Relaxed structures from a DFT study of these cases:
- an O vacancy with added 2 H near the interface of amorphous HfO2 on amorphous InGa3Zn2O8
- an O vacancy near the interface of amorphous HfO2 on amorphous InGa3Zn2O8

They can include metastable forms and reference structures, such as a clean host or a free molecule. Learned potentials proposed many of the starting structures, and made any amorphous part.

A periodic cell (Ga30H2Hf40In10O159Zn20, charge +2), relaxed in r2SCAN:
261
Lattice="11 0 0 0 11 0 0 0 25.96" pbc="T T T"
Ga 0.873 4.827 0.202
O 0.643 1.323 0.385
Ga 1.813 9.356 0.559
O 4.528 5.724 0.732
O 4.287 10.979 0.656
O 0.498 8.083 0.849
O 10.283 5.822 0.945
O 3.448 8.449 0.909
Zn 4.783 1.874 0.997
In 9.752 2.43 1.096
O 7.712 9.959 1.303
Zn 7.297 0.844 1.709
O 1.838 5.508 1.678
O 7.183 5.849 1.703
Zn 7.082 7.963 1.776
In 9.8 9.797 1.82
O 1.057 10.368 1.949
Ga 1.415 1.289 2.137
O 6.236 2.611 2.136
Zn 5.718 4.564 2.086
Ga 4.5 9.766 2.094
O 3.168 2.02 2.18
Ga 0.515 6.773 2.276
O 9.022 7.771 2.331
O 0.602 3.035 2.373
O 9.342 0.85 2.464
Ga 8.896 5.608 2.529
In 3.471 6.757 2.462
O 8.911 3.72 2.553
Zn 2.639 3.832 2.707
O 5.231 8.068 2.854
O 5.774 0.048 2.971
O 1.72 7.853 3.16
O 4.243 4.895 3.382
O 3.355 10.155 3.494
Zn 7.565 2.857 3.62
O 10.589 5.8 3.56
Zn 4.062 1 3.704
Ga 1.513 9.658 3.737
Ga 0.158 4.067 3.874
O 10.302 9.633 3.986
O 1.167 0.756 4.07
O 8.171 6.045 4.289
In 10.075 0.786 4.497
In 9.048 7.948 4.485
Ga 6.739 10.64 4.462
O 1.891 4.258 4.572
Ga 5.436 7.878 4.71
O 7.088 8.877 4.702
O 8.007 0.969 4.929
O 3.459 6.892 4.883
O 10.234 2.958 5.019
O 6.617 3.543 5.102
Ga 3.457 5.045 5.164
O 3.679 1.983 5.25
Ga 7.196 5.189 5.536
O 1.608 9.323 5.604
O 5.871 6.426 5.715
O 5.848 0.235 5.967
In 1.893 1.28 5.998
Zn 5.06 2.903 6.141
Ga 2.742 8.022 6.121
O 4.555 8.689 6.353
O 9.707 7.911 6.461
O 10.793 0.333 6.563
Ga 7.417 1.12 6.746
Zn 10.985 9.331 6.663
Ga 10.421 3.401 6.784
O 4.064 4.517 6.849
Ga 4.71 10.387 7.101
O 1.04 2.676 7.306
O 10.485 5.147 7.291
O 7.885 5.209 7.28
O 3.011 0.053 7.392
Zn 5.631 7.226 7.409
O 6.27 2.325 7.572
O 9.059 2.324 7.551
Ga 9.077 6.625 7.609
O 2.017 7.43 7.712
O 8.265 10.769 7.781
Ga 9.883 0.642 8.19
Zn 0.914 5.885 8.203
O 7.363 7.652 8.251
In 7.665 3.605 8.639
O 5.719 10.421 8.633
O 0.359 9.812 8.67
Ga 4.206 4.665 8.76
Ga 7.396 9.435 8.84
O 4.523 6.639 8.89
Ga 2.159 10.346 8.867
Zn 1.761 2.642 9.004
Zn 5.407 1.538 9.178
O 3.742 2.897 9.21
O 10.163 6.906 9.204
Ga 2.82 7.398 9.451
O 5.999 4.604 9.643
O 2.331 5.482 9.585
O 3.412 9.182 9.561
O 1.916 0.774 9.97
O 9.882 1.024 10.03
O 7.146 2.033 10.045
Ga 10.674 8.662 9.99
O 8.901 9.337 10.12
In 6.283 6.647 10.203
O 8.847 4.158 10.419
O 6.359 8.837 10.487
O 1.295 7.827 10.64
O 1.1 3.167 10.74
Ga 9.513 5.876 10.651
Ga 4.805 9.919 10.652
O 4.801 0.743 10.822
Ga 8.274 0.946 10.998
Zn 0.452 0.368 11.101
In 3.244 2.006 11.246
O 8.114 6.854 11.224
Ga 1.787 4.85 11.32
Zn 7.09 3.455 11.45
O 10.93 5.341 11.697
Ga 7.886 8.823 11.652
O 3.408 4.024 11.835
In 10.231 3.112 11.89
O 4.979 6.68 11.858
O 10.993 9.553 11.896
O 7.66 10.701 12.196
O 4.393 9.395 12.361
O 8.279 2.144 12.48
Ga 1.061 8.049 12.53
Ga 4.68 5.063 12.559
O 10.851 1.238 12.732
O 2.654 0.941 12.933
O 2.016 6.31 12.878
O 6.257 4.194 12.951
Zn 5.56 8.086 13.151
O 7.452 8.312 13.345
O 0.951 3.634 13.396
Zn 10.229 10.453 13.413
H 8.537 4.735 13.546
O 10.499 7.366 13.537
Zn 3.36 10.24 13.631
O 9.405 4.344 13.736
Hf 0.254 5.497 13.869
Hf 7.296 0.791 14.049
Hf 1.344 1.821 14.144
O 2.018 8.616 14.1
O 4.311 5.252 14.43
Zn 8.843 7.686 14.455
O 5.593 2.031 14.659
Hf 3.146 6.931 14.735
O 8.824 10.629 14.709
Hf 5.809 4.023 15.032
O 4.866 7.967 14.97
O 0.502 10.923 15.064
O 6.05 10.614 15.247
O 8.281 2.082 15.356
O 1.586 5.685 15.395
O 2.784 2.348 15.52
O 3.228 10.549 15.543
O 10.935 2.367 15.598
O 7.452 4.975 15.578
H 10.127 5.692 15.583
Hf 9.229 3.847 15.945
Hf 9.806 0.785 16.101
Hf 4.547 0.971 16.105
O 7.973 7.824 16.134
Hf 1.486 9.485 16.186
Hf 6.165 8.845 16.409
O 2.657 7.655 16.627
O 10.937 7.974 16.654
O 5.439 3.935 17.003
O 0.032 4.168 17.12
Hf 1.827 3.016 17.194
Hf 0.861 6.242 17.237
O 5.503 7.159 17.523
O 10.24 10.325 17.457
O 5.919 1.184 17.573
O 8.505 4.26 17.728
Hf 6.876 5.607 17.781
Hf 9.144 8.451 17.754
O 7.536 9.716 17.822
O 9.474 1.822 17.857
O 3.493 1.895 17.895
O 4.965 9.677 17.904
O 2.155 10.051 17.905
O 2.292 4.816 18.061
O 1.006 1.73 18.475
Hf 3.709 8.063 18.453
O 8.262 6.821 18.677
Hf 5.292 2.83 18.792
Hf 10.111 3.631 18.973
O 10.794 5.739 18.959
O 1.675 7.455 18.974
Hf 10.113 0.397 19.218
Hf 6.437 10.938 19.2
Hf 2.707 0.475 19.324
O 6.119 4.748 19.396
O 10.172 8.412 19.53
O 3.87 6.464 19.71
O 6.94 2.067 19.761
O 4.652 0.909 19.96
Hf 1.824 5.585 20.012
O 3.273 9.406 20.082
O 8.405 10.774 20.074
O 0.799 10.78 20.176
O 0.794 3.841 20.314
O 8.893 4.502 20.291
O 9.911 2.045 20.439
O 4.225 3.435 20.437
Hf 9.487 6.488 20.482
Hf 0.981 8.764 20.543
O 6.165 9.745 20.9
O 2.39 1.59 21.098
Hf 4.783 5.313 21.208
Hf 7.604 3.232 21.283
O 0.448 6.764 21.286
O 8.076 7.682 21.309
Hf 0.58 2.223 21.562
O 2.7 5.575 21.798
Hf 8.124 9.624 21.797
Hf 4.399 9.035 21.875
O 10.316 9.44 21.923
Hf 4.226 2.004 22.018
O 6.675 4.896 21.976
O 5.322 7.173 22.021
O 2.306 8.428 22.145
O 6.245 2.12 22.483
O 9.168 5.734 22.491
O 4.251 10.954 22.512
O 8.728 2.793 22.901
O 4.283 3.96 22.912
Hf 7.255 6.684 22.966
O 0.506 3.451 23.116
Hf 1.653 6.761 23.122
O 0.459 0.909 23.231
O 7.19 8.72 23.46
O 8.701 10.744 23.467
Hf 9.688 4.347 23.849
Hf 10.688 10.127 23.752
O 3.185 1.703 24
O 0.358 8.189 23.985
O 4.284 8.909 24.011
Hf 7.113 2.194 24.407
O 3.115 6.349 24.429
O 0.319 5.772 24.513
O 5.806 5.956 24.462
Hf 3.938 10.847 24.559
O 6.085 0.304 24.679
Hf 1.292 2.164 24.681
Hf 4.162 4.471 24.806
O 8.457 6.635 24.751
O 8.039 3.943 25.009
O 1.926 10.289 24.952
Hf 7.513 9.95 25.14
O 5.439 2.986 25.403
Hf 10.196 7.339 25.406
Hf 4.647 7.449 25.372
O 10.682 3.478 25.515
O 2.343 3.807 25.478
O 9.614 9.409 25.492
Zn 7.222 5.479 25.807
O 8.224 1.288 25.871
O 6.295 8.392 25.956

A periodic cell (Ga30H2Hf40In10O159Zn20, charge +2), relaxed in r2SCAN:
261
Lattice="11 0 0 0 11 0 0 0 25.96" pbc="T T T"
O 6.31 8.379 0
Ga 0.87 4.826 0.214
O 0.635 1.318 0.381
Ga 1.818 9.344 0.562
O 4.53 5.72 0.733
O 4.289 10.975 0.66
O 0.53 8.049 0.835
O 3.458 8.445 0.915
Zn 4.776 1.873 0.997
O 10.279 5.817 0.961
In 9.738 2.424 1.093
O 7.701 9.955 1.321
Zn 7.286 0.843 1.717
O 1.84 5.499 1.692
O 7.186 5.85 1.712
Zn 7.085 7.959 1.788
In 9.792 9.801 1.833
O 1.045 10.357 1.947
Ga 1.408 1.284 2.133
O 6.229 2.606 2.141
Zn 5.721 4.56 2.094
Ga 4.503 9.762 2.099
O 3.163 2.013 2.183
Ga 0.516 6.767 2.284
O 9.035 7.774 2.335
O 0.598 3.028 2.377
O 9.342 0.848 2.468
Ga 8.9 5.596 2.533
In 3.474 6.754 2.466
O 8.903 3.709 2.556
Zn 2.64 3.826 2.711
O 5.235 8.064 2.861
O 5.771 0.045 2.984
O 1.718 7.848 3.17
O 4.246 4.889 3.385
O 3.351 10.153 3.491
Zn 7.561 2.849 3.627
O 10.592 5.791 3.571
Zn 4.06 0.999 3.707
Ga 1.512 9.656 3.739
Ga 0.167 4.06 3.882
O 10.304 9.631 4.001
O 1.172 0.75 4.071
O 8.175 6.039 4.292
In 10.082 0.788 4.5
In 9.056 7.939 4.492
Ga 6.744 10.634 4.468
O 1.898 4.25 4.579
Ga 5.448 7.866 4.715
O 7.097 8.871 4.707
O 8.013 0.969 4.928
O 3.471 6.886 4.883
O 10.236 2.955 5.026
O 6.619 3.535 5.112
Ga 3.465 5.037 5.169
O 3.689 1.968 5.266
Ga 7.21 5.177 5.546
O 1.62 9.324 5.607
O 5.886 6.418 5.723
O 5.866 0.226 5.981
In 1.904 1.256 6.009
Ga 2.749 8.016 6.119
Zn 5.062 2.899 6.161
O 4.566 8.677 6.357
O 9.711 7.904 6.474
O 10.804 0.33 6.565
Ga 7.437 1.12 6.745
Zn 10.994 9.325 6.659
Ga 10.438 3.39 6.79
O 4.076 4.522 6.857
Ga 4.728 10.372 7.107
O 1.056 2.664 7.309
O 10.513 5.139 7.29
O 7.916 5.186 7.283
O 3.033 0.035 7.404
Zn 5.625 7.205 7.415
O 6.294 2.319 7.58
O 9.08 2.317 7.57
Ga 9.114 6.594 7.613
O 2.032 7.413 7.709
O 8.284 10.762 7.77
Ga 9.901 0.63 8.2
Zn 0.945 5.85 8.218
O 7.37 7.618 8.264
O 5.744 10.378 8.64
In 7.686 3.596 8.662
O 0.391 9.806 8.657
Ga 4.204 4.649 8.779
Ga 7.425 9.413 8.81
O 4.539 6.632 8.913
Ga 2.187 10.334 8.884
Zn 1.759 2.629 9.016
Zn 5.435 1.541 9.176
O 3.756 2.862 9.173
O 10.165 6.884 9.228
Ga 2.835 7.382 9.443
O 6.018 4.601 9.636
O 2.349 5.455 9.582
O 3.436 9.167 9.586
O 1.935 0.759 9.983
O 9.892 1.004 10.042
Ga 10.716 8.659 9.975
O 7.17 2.031 10.07
O 8.945 9.33 10.067
In 6.332 6.635 10.183
O 8.829 4.182 10.475
O 6.414 8.816 10.501
O 1.319 7.815 10.617
Ga 4.859 9.903 10.635
Ga 9.534 5.887 10.703
O 4.842 0.726 10.806
O 1.1 3.134 10.752
Ga 8.288 0.921 11.006
Zn 0.465 0.406 11.128
In 3.284 1.986 11.224
Ga 1.826 4.799 11.347
O 8.145 6.894 11.29
Zn 7.13 3.467 11.494
Ga 7.97 8.815 11.601
O 3.506 4.024 11.697
O 10.969 5.313 11.691
O 5.112 6.661 11.894
O 0.029 9.564 11.877
In 10.224 3.136 11.977
O 7.725 10.636 12.208
O 4.522 9.417 12.376
O 8.271 2.097 12.507
Ga 4.694 5.048 12.55
Ga 1.103 8.028 12.504
O 10.902 1.28 12.788
O 2.099 6.306 12.833
O 2.731 0.917 12.925
O 6.205 4.104 12.975
Zn 5.587 8.052 13.164
O 1.266 3.678 13.348
O 7.627 8.297 13.432
Zn 10.314 10.433 13.441
O 10.559 7.345 13.458
Zn 3.418 10.22 13.619
O 9.707 4.195 13.848
Hf 0.283 5.457 13.839
H 7.72 9.113 13.958
Hf 7.338 0.862 14.063
Hf 1.464 1.884 14.11
O 2.079 8.609 14.06
O 4.278 5.232 14.409
O 5.657 2.022 14.717
Hf 3.154 6.921 14.721
Zn 9.046 7.277 14.681
O 8.842 10.652 14.693
Hf 5.772 4.028 15.042
O 4.912 7.927 14.964
O 0.506 10.833 15.049
O 6.104 10.579 15.228
O 8.374 2.102 15.349
O 1.563 5.743 15.39
O 2.913 2.358 15.516
H 9.946 5.905 15.465
O 3.27 10.524 15.532
O 7.403 5.02 15.558
O 0.206 2.271 15.722
Hf 9.17 3.935 15.824
Hf 9.88 0.799 16.099
Hf 4.552 0.963 16.125
O 7.974 7.904 16.114
Hf 1.538 9.474 16.161
Hf 6.138 8.855 16.458
O 2.686 7.662 16.631
O 10.931 7.999 16.657
O 5.435 3.941 17.026
O 10.97 4.267 16.992
Hf 1.784 3.001 17.143
Hf 0.873 6.275 17.252
O 10.141 10.355 17.484
O 5.91 1.18 17.597
O 5.49 7.162 17.553
O 8.478 4.285 17.699
O 9.493 1.847 17.84
Hf 6.859 5.588 17.821
Hf 9.124 8.476 17.776
O 3.464 1.885 17.893
O 4.911 9.693 17.907
O 7.477 9.683 17.894
O 2.091 10.123 17.886
O 2.239 4.797 18.055
O 0.984 1.811 18.526
Hf 3.707 8.047 18.475
O 8.248 6.832 18.673
Hf 5.259 2.829 18.807
Hf 10.081 3.667 18.91
O 10.784 5.747 18.944
O 1.673 7.46 18.973
Hf 10.078 0.441 19.233
Hf 6.415 10.947 19.238
Hf 2.668 0.504 19.332
O 6.096 4.737 19.428
O 10.168 8.409 19.537
O 3.857 6.446 19.719
O 6.914 2.065 19.773
O 4.62 0.918 19.978
Hf 1.808 5.579 20.021
O 3.237 9.41 20.08
O 8.386 10.789 20.1
O 0.764 10.797 20.172
O 0.744 3.877 20.339
O 8.864 4.515 20.25
O 9.852 2.091 20.441
O 4.186 3.439 20.443
Hf 9.482 6.488 20.475
Hf 0.968 8.777 20.548
O 6.149 9.748 20.93
O 2.353 1.61 21.118
Hf 4.773 5.303 21.228
Hf 7.621 3.228 21.281
O 0.444 6.774 21.281
O 8.069 7.681 21.307
Hf 0.538 2.259 21.562
O 2.686 5.574 21.808
Hf 8.12 9.62 21.813
Hf 4.374 9.034 21.883
O 10.307 9.447 21.931
Hf 4.204 2.005 22.023
O 6.673 4.886 21.985
O 5.315 7.173 22.026
O 2.292 8.433 22.157
O 6.232 2.122 22.48
O 9.168 5.717 22.462
O 4.219 10.952 22.514
O 8.714 2.807 22.925
O 4.274 3.962 22.92
Hf 7.259 6.671 22.959
O 0.479 3.465 23.131
Hf 1.642 6.759 23.128
O 0.442 0.917 23.234
O 7.226 8.697 23.487
O 8.696 10.747 23.481
Hf 10.681 10.133 23.76
Hf 9.657 4.377 23.884
O 3.172 1.705 24.01
O 0.334 8.186 23.983
O 4.292 8.911 24.014
Hf 7.103 2.184 24.403
O 3.114 6.356 24.432
O 0.32 5.775 24.529
O 5.809 5.953 24.465
Hf 3.927 10.849 24.563
O 6.072 0.295 24.669
Hf 1.275 2.173 24.677
O 8.493 6.538 24.729
Hf 4.154 4.471 24.816
O 1.922 10.274 24.954
O 8.029 3.909 25.055
Hf 7.509 9.957 25.157
O 5.427 2.979 25.403
Hf 10.192 7.339 25.417
Hf 4.654 7.447 25.371
O 10.674 3.482 25.527
O 2.337 3.809 25.484
O 9.608 9.4 25.51
Zn 7.207 5.462 25.818
O 8.208 1.258 25.872

A periodic cell (Ga30H2Hf40In10O159Zn20, charge +2), relaxed in r2SCAN:
261
Lattice="11 0 0 0 11 0 0 0 25.96" pbc="T T T"
O 6.313 8.388 -0.001
Ga 0.878 4.834 0.208
O 0.636 1.318 0.383
Ga 1.82 9.347 0.558
O 4.532 5.725 0.735
O 4.291 10.978 0.662
O 0.537 8.049 0.836
O 3.459 8.447 0.913
Zn 4.777 1.876 0.995
O 10.282 5.821 0.961
In 9.743 2.425 1.09
O 7.704 9.958 1.323
Zn 7.288 0.844 1.717
O 1.839 5.498 1.693
O 7.187 5.848 1.709
Zn 7.089 7.957 1.778
In 9.793 9.803 1.828
O 1.046 10.356 1.948
Ga 1.407 1.28 2.134
O 6.232 2.605 2.142
Zn 5.719 4.559 2.082
Ga 4.502 9.761 2.095
O 3.162 2.009 2.183
Ga 0.514 6.766 2.284
O 9.037 7.774 2.329
O 0.598 3.022 2.382
O 9.343 0.851 2.471
Ga 8.904 5.597 2.521
In 3.472 6.752 2.456
O 8.912 3.71 2.558
Zn 2.629 3.822 2.701
O 5.235 8.062 2.852
O 5.769 0.043 2.983
O 1.717 7.846 3.17
O 4.241 4.878 3.375
O 3.35 10.147 3.492
Zn 7.564 2.85 3.62
O 10.592 5.79 3.574
Zn 4.055 0.994 3.704
Ga 1.51 9.653 3.736
Ga 0.155 4.054 3.881
O 10.299 9.626 3.999
O 1.168 0.745 4.076
O 8.172 6.038 4.279
In 10.077 0.777 4.5
In 9.051 7.937 4.484
Ga 6.739 10.626 4.465
O 1.888 4.236 4.581
Ga 5.442 7.864 4.7
O 7.093 8.864 4.706
O 8.012 0.947 4.937
O 3.465 6.875 4.871
O 10.222 2.946 5.026
O 6.62 3.524 5.11
Ga 3.459 5.027 5.149
O 3.686 1.956 5.269
Ga 7.204 5.174 5.525
O 1.606 9.312 5.603
O 5.881 6.413 5.706
O 5.859 0.21 5.981
In 1.894 1.266 6.009
Ga 2.739 8.005 6.099
Zn 5.061 2.893 6.151
O 4.549 8.675 6.336
O 9.693 7.894 6.474
O 10.799 0.312 6.571
Zn 10.989 9.303 6.662
Ga 7.43 1.093 6.751
Ga 10.403 3.365 6.793
O 4.064 4.516 6.837
Ga 4.705 10.368 7.099
O 1.034 2.667 7.312
O 10.506 5.116 7.305
O 7.927 5.17 7.252
O 3.006 0.024 7.399
Zn 5.603 7.209 7.387
O 6.278 2.291 7.577
O 9.05 2.276 7.561
Ga 9.114 6.574 7.602
O 1.999 7.4 7.684
O 8.268 10.724 7.788
Zn 1 5.783 8.142
Ga 9.889 0.592 8.199
O 7.341 7.589 8.283
In 7.655 3.593 8.635
O 5.715 10.332 8.631
O 0.343 9.785 8.678
Ga 4.193 4.657 8.752
Ga 7.397 9.388 8.809
O 4.485 6.659 8.868
Ga 2.144 10.342 8.878
Zn 1.729 2.65 9.022
Zn 5.391 1.584 9.176
O 3.727 2.884 9.164
O 10.113 6.887 9.236
Ga 2.786 7.382 9.43
O 5.997 4.644 9.554
O 2.336 5.453 9.579
O 3.376 9.165 9.591
O 1.887 0.774 9.96
O 9.848 0.944 10.037
Ga 10.689 8.643 10.023
O 7.085 2.132 10.117
In 6.245 6.665 10.14
O 8.897 9.242 10.146
O 8.974 4.036 10.345
O 6.402 8.822 10.498
Ga 9.629 5.732 10.594
O 1.287 7.787 10.629
Ga 4.812 9.903 10.61
O 4.761 0.717 10.739
O 1.143 3.146 10.787
Ga 8.276 1.098 11.011
Zn 0.436 0.409 11.118
In 3.248 2.006 11.221
O 8.04 6.371 11.279
Ga 1.854 4.828 11.382
Zn 7.266 3.613 11.524
O 3.524 4.033 11.724
O 10.988 5.325 11.731
Ga 7.849 9.141 11.665
O 5.059 6.677 11.867
O 0.044 9.569 11.887
In 10.312 3.155 12.086
H 7.947 6.84 12.165
O 7.567 10.858 12.212
O 4.559 9.423 12.367
O 8.38 2.211 12.52
Ga 1.135 8.042 12.518
Ga 4.728 5.056 12.553
O 10.972 1.267 12.803
O 2.106 6.319 12.848
O 2.793 0.937 12.947
O 6.269 4.171 12.988
O 7.65 8.056 13.095
Zn 5.654 8.059 13.151
O 1.247 3.682 13.383
O 10.598 7.394 13.521
Zn 10.411 10.448 13.481
Zn 3.483 10.233 13.63
O 9.711 4.279 13.903
Hf 0.3 5.504 13.908
Hf 7.367 0.873 14.121
Hf 1.525 1.884 14.144
O 2.125 8.628 14.058
O 4.326 5.257 14.413
Zn 8.997 7.748 14.492
O 5.7 2.065 14.73
Hf 3.207 6.943 14.727
O 8.913 10.684 14.684
O 4.964 7.96 14.947
Hf 5.825 4.066 15.06
O 0.575 10.862 15.073
O 6.145 10.63 15.257
O 8.424 2.133 15.376
O 1.65 5.721 15.408
O 2.959 2.391 15.532
O 3.326 10.552 15.539
O 7.442 5.051 15.622
H 10.162 5.883 15.632
O 0.251 2.289 15.733
Hf 9.221 3.974 15.873
Hf 9.927 0.827 16.117
Hf 4.588 1.004 16.137
O 8.03 7.97 16.067
Hf 1.59 9.48 16.177
Hf 6.185 8.878 16.447
O 2.741 7.683 16.622
O 0.001 8.045 16.668
O 5.457 3.953 17.037
O 0.016 4.218 17.066
Hf 1.825 3.012 17.17
Hf 0.857 6.26 17.223
O 5.54 7.176 17.535
O 10.177 10.37 17.491
O 5.949 1.196 17.609
O 8.508 4.285 17.743
Hf 6.89 5.594 17.829
Hf 9.169 8.488 17.762
O 9.531 1.849 17.868
O 3.506 1.895 17.905
O 4.962 9.699 17.923
O 7.52 9.69 17.898
O 2.147 10.124 17.899
O 2.269 4.819 18.059
O 1.035 1.797 18.541
Hf 3.743 8.057 18.471
O 8.283 6.849 18.654
Hf 5.295 2.839 18.82
Hf 10.109 3.662 18.944
O 10.803 5.762 18.949
O 1.701 7.473 18.967
Hf 10.108 0.432 19.25
Hf 6.441 10.948 19.239
Hf 2.702 0.511 19.341
O 6.129 4.742 19.445
O 10.192 8.431 19.536
O 3.892 6.456 19.712
O 6.944 2.075 19.787
O 4.652 0.927 19.989
Hf 1.833 5.597 20.004
O 3.271 9.41 20.087
O 8.406 10.798 20.108
O 0.801 10.796 20.183
O 0.778 3.887 20.343
O 8.895 4.528 20.283
O 4.21 3.447 20.448
O 9.89 2.087 20.459
Hf 9.505 6.505 20.477
Hf 1.003 8.78 20.538
O 6.17 9.755 20.935
O 2.383 1.613 21.129
Hf 4.791 5.314 21.23
Hf 7.634 3.245 21.289
O 0.462 6.787 21.28
O 8.082 7.689 21.305
Hf 0.573 2.27 21.569
O 2.707 5.593 21.799
Hf 8.139 9.63 21.815
Hf 4.397 9.042 21.884
O 10.318 9.459 21.933
Hf 4.228 2.012 22.027
O 6.686 4.897 22.002
O 5.333 7.182 22.03
O 2.31 8.443 22.161
O 6.251 2.132 22.492
O 9.189 5.741 22.478
O 4.241 10.96 22.52
O 8.729 2.817 22.93
O 4.283 3.969 22.922
Hf 7.275 6.684 22.962
O 0.5 3.475 23.139
Hf 1.655 6.769 23.122
O 0.458 0.927 23.237
O 7.237 8.709 23.489
O 8.708 10.757 23.487
Hf 10.695 10.142 23.759
Hf 9.674 4.381 23.884
O 3.186 1.712 24.018
O 0.345 8.194 23.982
O 4.301 8.917 24.017
Hf 7.117 2.193 24.409
O 3.122 6.358 24.432
O 0.333 5.783 24.531
O 5.816 5.959 24.468
Hf 3.937 10.854 24.564
O 6.082 0.305 24.679
Hf 1.288 2.176 24.684
O 8.494 6.556 24.742
Hf 4.162 4.476 24.816
O 1.929 10.283 24.954
O 8.048 3.916 25.062
Hf 7.518 9.964 25.157
O 5.441 2.99 25.411
Hf 10.201 7.347 25.414
Hf 4.66 7.452 25.368
O 10.687 3.486 25.53
O 2.348 3.812 25.493
O 9.62 9.408 25.514
Zn 7.214 5.466 25.814
O 8.219 1.262 25.878
